Relaxed surfaces of Sn3P4Cr2O22 (P-1)

Miller indices refer to the conventional cell with roughly a = 4.9 Å, b = 4.9 Å, c = 19.8 Å, alpha = 89.0°, beta = 88.6°, gamma = 64.3°. A slab's termination, or an adsorbate's site, needn't be the most stable one. Unless it was free, the lattice is the bulk crystal's, which may come from another functional.

A (001) slab (2 Cr, 22 O, 4 P and 3 Sn atoms), relaxed in r2SCAN+rVV10:
31
Lattice="5.0762 0 0 -2.1576 4.588 0 0 0 31.9913" pbc="T T F"
O -0.123 3.424 7.162
Cr 0.504 3.071 8.539
O 0.622 1.412 8.714
O 2.028 3.75 8.665
O -0.411 3.633 9.802
Sn 0.06 0.126 10.179
O 3.469 1.191 10.623
O 2.414 3.299 11.528
O 1.126 1.148 11.583
P 2.508 1.784 11.627
O 3.109 1.457 13.068
P 2.621 1.888 14.525
O 2.682 3.409 14.554
O 1.197 1.374 14.681
O 3.566 1.236 15.502
Sn 0.153 0.212 15.996
O -0.341 3.775 16.489
O 2.027 3.638 17.31
O 0.542 1.602 17.437
P 0.603 3.123 17.466
O 0.116 3.554 18.923
P 0.717 3.227 20.364
O 2.098 3.863 20.408
O 0.811 1.712 20.463
O -0.244 3.821 21.368
Sn 0.246 0.297 21.812
O 3.636 1.378 22.189
O 1.197 1.261 23.326
O 2.603 3.599 23.277
Cr 2.72 1.94 23.452
O 3.348 1.587 24.829
